Relaxed structures from a DFT study of SiH2 adsorbed on Ru(10-15)

They can include metastable forms and reference structures, such as a clean host or a free molecule. Learned potentials proposed many of the starting structures, and made any amorphous part.

A slab (H2Ru80Si), relaxed in rev-vdW-DF2 with the first 40 atoms held:
83
Lattice="12.5651 0 0 -1.1695 10.7792 0 0 0 22.5" pbc="T T F"
Ru 6.883 0.747 6
Ru 6.591 3.442 6
Ru 6.299 6.136 6
Ru 6.006 8.831 6
Ru 0.308 0.034 6.134
Ru 0.016 2.728 6.134
Ru -0.276 5.423 6.134
Ru -0.569 8.118 6.134
Ru 4.544 1.856 6.804
Ru 4.252 4.551 6.804
Ru 3.96 7.246 6.804
Ru 3.667 9.941 6.804
Ru 10.535 1.143 6.937
Ru 10.242 3.838 6.937
Ru 9.95 6.533 6.937
Ru 9.657 9.227 6.937
Ru 2.498 0.271 7.607
Ru 2.205 2.966 7.607
Ru 1.913 5.661 7.607
Ru 1.621 8.355 7.607
Ru 8.196 2.252 7.741
Ru 7.903 4.947 7.741
Ru 7.611 7.642 7.741
Ru 7.318 10.337 7.741
Ru 0.159 1.381 8.411
Ru -0.134 4.075 8.411
Ru -0.426 6.77 8.411
Ru -0.718 9.465 8.411
Ru 6.149 0.667 8.544
Ru 5.857 3.362 8.544
Ru 5.564 6.057 8.544
Ru 5.272 8.752 8.544
Ru 10.385 2.49 9.214
Ru 10.092 5.185 9.214
Ru 9.8 7.88 9.214
Ru 9.508 10.574 9.214
Ru 3.81 1.777 9.348
Ru 3.518 4.471 9.348
Ru 3.225 7.166 9.348
Ru 2.933 9.861 9.348
Ru 8.345 0.905 10.009
Ru 8.059 3.603 10.006
Ru 7.757 6.294 10.023
Ru 7.474 8.99 10.005
Ru 1.769 0.192 10.12
Ru 1.477 2.888 10.13
Ru 1.176 5.582 10.123
Ru 0.893 8.275 10.13
Ru 6 2.02 10.797
Ru 5.694 4.698 10.802
Ru 5.4 7.413 10.802
Ru 5.123 10.095 10.796
Ru 11.965 1.299 10.935
Ru 11.671 3.997 10.928
Ru 11.38 6.686 10.927
Ru 11.086 9.382 10.935
Ru 3.4 5.822 11.543
Ru 3.925 0.425 11.648
Ru 3.632 3.115 11.646
Ru 3.048 8.515 11.647
Ru 9.625 2.404 11.746
Ru 9.034 7.803 11.746
Ru 8.751 10.493 11.743
Ru 9.326 5.099 11.758
Ru 1.574 1.527 12.331
Ru 0.693 9.626 12.331
Ru 1.271 4.213 12.383
Ru 0.975 6.937 12.386
Ru 7.541 0.82 12.472
Ru 7.266 3.514 12.472
Ru 6.936 6.203 12.493
Ru 6.681 8.912 12.469
Ru 11.88 2.647 13.079
Ru 11.533 5.343 13.084
Ru 11.293 8.047 13.078
Ru 11.013 10.74 13.082
Ru 5.327 1.93 13.234
Ru 4.449 10.037 13.235
Ru 5.033 4.608 13.309
Ru 4.737 7.36 13.31
Si 2.773 5.766 13.816
H 3.736 4.61 14.575
H 3.477 7.097 14.581

A slab (H2Ru80Si), relaxed in rev-vdW-DF2 with the first 40 atoms held:
83
Lattice="12.5651 0 0 -1.1695 10.7792 0 0 0 22.5" pbc="T T F"
Ru 6.883 0.747 6
Ru 6.591 3.442 6
Ru 6.299 6.136 6
Ru 6.006 8.831 6
Ru 0.308 0.034 6.134
Ru 0.016 2.728 6.134
Ru -0.276 5.423 6.134
Ru -0.569 8.118 6.134
Ru 4.544 1.856 6.804
Ru 4.252 4.551 6.804
Ru 3.96 7.246 6.804
Ru 3.667 9.941 6.804
Ru 10.535 1.143 6.937
Ru 10.242 3.838 6.937
Ru 9.95 6.533 6.937
Ru 9.657 9.227 6.937
Ru 2.498 0.271 7.607
Ru 2.205 2.966 7.607
Ru 1.913 5.661 7.607
Ru 1.621 8.355 7.607
Ru 8.196 2.252 7.741
Ru 7.903 4.947 7.741
Ru 7.611 7.642 7.741
Ru 7.318 10.337 7.741
Ru 0.159 1.381 8.411
Ru -0.134 4.075 8.411
Ru -0.426 6.77 8.411
Ru -0.718 9.465 8.411
Ru 6.149 0.667 8.544
Ru 5.857 3.362 8.544
Ru 5.564 6.057 8.544
Ru 5.272 8.752 8.544
Ru 10.385 2.49 9.214
Ru 10.092 5.185 9.214
Ru 9.8 7.88 9.214
Ru 9.508 10.574 9.214
Ru 3.81 1.777 9.348
Ru 3.518 4.471 9.348
Ru 3.225 7.166 9.348
Ru 2.933 9.861 9.348
Ru 8.347 0.907 10.007
Ru 8.058 3.603 10.005
Ru 7.759 6.294 10.011
Ru 7.476 8.989 10.005
Ru 1.771 0.192 10.127
Ru 1.479 2.885 10.124
Ru 1.175 5.58 10.109
Ru 0.894 8.278 10.123
Ru 6.002 2.018 10.794
Ru 5.703 4.7 10.804
Ru 5.407 7.413 10.804
Ru 5.125 10.097 10.794
Ru 11.967 1.301 10.929
Ru 11.674 3.993 10.931
Ru 11.382 6.689 10.927
Ru 11.088 9.382 10.93
Ru 3.929 0.426 11.649
Ru 3.395 5.822 11.555
Ru 9.632 2.405 11.75
Ru 3.636 3.114 11.652
Ru 3.05 8.517 11.653
Ru 8.753 10.493 11.743
Ru 9.33 5.102 11.76
Ru 9.042 7.801 11.751
Ru 1.577 1.519 12.33
Ru 0.695 9.634 12.331
Ru 1.274 4.203 12.401
Ru 0.976 6.948 12.4
Ru 7.55 0.821 12.466
Ru 7.269 3.513 12.47
Ru 6.967 6.209 12.483
Ru 6.683 8.907 12.468
Ru 11.86 2.628 13.082
Ru 11.486 5.337 13.079
Ru 11.267 8.062 13.081
Ru 11.012 10.74 13.078
Ru 5.321 1.941 13.229
Ru 4.445 10.026 13.228
Ru 5.04 4.626 13.274
Ru 4.745 7.339 13.275
Si 2.721 5.757 13.818
H 1.698 4.356 14.101
H 1.404 6.892 14.101

A slab (H2Ru80Si), relaxed in rev-vdW-DF2 with the first 40 atoms held:
83
Lattice="12.5651 0 0 -1.1695 10.7792 0 0 0 22.5" pbc="T T F"
Ru 6.883 0.747 6
Ru 6.591 3.442 6
Ru 6.299 6.136 6
Ru 6.006 8.831 6
Ru 0.308 0.034 6.134
Ru 0.016 2.728 6.134
Ru -0.276 5.423 6.134
Ru -0.569 8.118 6.134
Ru 4.544 1.856 6.804
Ru 4.252 4.551 6.804
Ru 3.96 7.246 6.804
Ru 3.667 9.941 6.804
Ru 10.535 1.143 6.937
Ru 10.242 3.838 6.937
Ru 9.95 6.533 6.937
Ru 9.657 9.227 6.937
Ru 2.498 0.271 7.607
Ru 2.205 2.966 7.607
Ru 1.913 5.661 7.607
Ru 1.621 8.355 7.607
Ru 8.196 2.252 7.741
Ru 7.903 4.947 7.741
Ru 7.611 7.642 7.741
Ru 7.318 10.337 7.741
Ru 0.159 1.381 8.411
Ru -0.134 4.075 8.411
Ru -0.426 6.77 8.411
Ru -0.718 9.465 8.411
Ru 6.149 0.667 8.544
Ru 5.857 3.362 8.544
Ru 5.564 6.057 8.544
Ru 5.272 8.752 8.544
Ru 10.385 2.49 9.214
Ru 10.092 5.185 9.214
Ru 9.8 7.88 9.214
Ru 9.508 10.574 9.214
Ru 3.81 1.777 9.348
Ru 3.518 4.471 9.348
Ru 3.225 7.166 9.348
Ru 2.933 9.861 9.348
Ru 8.345 0.906 10.008
Ru 8.057 3.603 10.004
Ru 7.758 6.295 10.02
Ru 7.475 8.988 10.003
Ru 1.769 0.19 10.117
Ru 1.476 2.889 10.118
Ru 1.173 5.582 10.119
Ru 0.886 8.279 10.108
Ru 5.998 2.017 10.795
Ru 5.701 4.705 10.808
Ru 5.401 7.41 10.792
Ru 5.126 10.095 10.795
Ru 11.966 1.297 10.936
Ru 11.674 3.996 10.936
Ru 11.374 6.686 10.916
Ru 11.087 9.381 10.934
Ru 3.93 0.421 11.648
Ru 3.632 3.112 11.646
Ru 3.364 5.801 11.597
Ru 3.047 8.512 11.64
Ru 9.629 2.408 11.742
Ru 8.752 10.494 11.742
Ru 9.332 5.097 11.754
Ru 9.032 7.798 11.751
Ru 1.581 1.531 12.327
Ru 1.273 4.2 12.35
Ru 0.692 9.621 12.328
Ru 0.982 6.931 12.38
Ru 7.541 0.817 12.472
Ru 7.267 3.522 12.467
Ru 6.946 6.206 12.487
Ru 6.702 8.934 12.462
Ru 11.883 2.65 13.08
Ru 11.562 5.341 13.079
Ru 11.291 8.041 13.075
Ru 11.016 10.735 13.079
Ru 5.323 1.947 13.23
Ru 4.452 10.039 13.234
Ru 5.025 4.613 13.253
Ru 4.756 7.36 13.314
Si 2.707 6.204 13.918
H 3.629 7.615 14.586
H 2.494 5.537 15.247

A slab (H2Ru80Si), relaxed in rev-vdW-DF2 with the first 40 atoms held:
83
Lattice="12.5651 0 0 -1.1695 10.7792 0 0 0 22.5" pbc="T T F"
Ru 6.883 0.747 6
Ru 6.591 3.442 6
Ru 6.299 6.136 6
Ru 6.006 8.831 6
Ru 0.308 0.034 6.134
Ru 0.016 2.728 6.134
Ru -0.276 5.423 6.134
Ru -0.569 8.118 6.134
Ru 4.544 1.856 6.804
Ru 4.252 4.551 6.804
Ru 3.96 7.246 6.804
Ru 3.667 9.941 6.804
Ru 10.535 1.143 6.937
Ru 10.242 3.838 6.937
Ru 9.95 6.533 6.937
Ru 9.657 9.227 6.937
Ru 2.498 0.271 7.607
Ru 2.205 2.966 7.607
Ru 1.913 5.661 7.607
Ru 1.621 8.355 7.607
Ru 8.196 2.252 7.741
Ru 7.903 4.947 7.741
Ru 7.611 7.642 7.741
Ru 7.318 10.337 7.741
Ru 0.159 1.381 8.411
Ru -0.134 4.075 8.411
Ru -0.426 6.77 8.411
Ru -0.718 9.465 8.411
Ru 6.149 0.667 8.544
Ru 5.857 3.362 8.544
Ru 5.564 6.057 8.544
Ru 5.272 8.752 8.544
Ru 10.385 2.49 9.214
Ru 10.092 5.185 9.214
Ru 9.8 7.88 9.214
Ru 9.508 10.574 9.214
Ru 3.81 1.777 9.348
Ru 3.518 4.471 9.348
Ru 3.225 7.166 9.348
Ru 2.933 9.861 9.348
Ru 8.341 0.905 10.021
Ru 8.058 3.598 10.005
Ru 7.758 6.295 10.008
Ru 7.474 8.994 10.005
Ru 1.749 0.19 10.122
Ru 1.469 2.885 10.114
Ru 1.187 5.579 10.123
Ru 0.888 8.275 10.116
Ru 5.992 2.023 10.807
Ru 5.709 4.706 10.796
Ru 5.418 7.408 10.795
Ru 5.12 10.089 10.806
Ru 11.977 1.299 10.939
Ru 11.673 4.001 10.917
Ru 11.379 6.69 10.935
Ru 11.089 9.378 10.919
Ru 3.943 0.433 11.545
Ru 3.621 3.128 11.638
Ru 3.343 5.817 11.643
Ru 3.037 8.499 11.641
Ru 9.331 5.099 11.743
Ru 9.036 7.798 11.748
Ru 9.615 2.416 11.755
Ru 8.738 10.485 11.761
Ru 1.271 4.236 12.33
Ru 0.987 6.918 12.329
Ru 1.607 1.544 12.43
Ru 0.698 9.594 12.382
Ru 7.524 0.818 12.495
Ru 7.278 3.523 12.467
Ru 6.957 6.21 12.472
Ru 6.7 8.896 12.466
Ru 11.84 2.68 13.087
Ru 11.589 5.342 13.072
Ru 11.294 8.047 13.072
Ru 10.947 10.709 13.094
Ru 5.021 4.628 13.226
Ru 4.728 7.337 13.226
Ru 5.278 1.944 13.253
Ru 4.405 10.011 13.252
Si 3.316 0.304 13.879
H 0.467 1.444 13.907
H 3.065 0.319 15.365
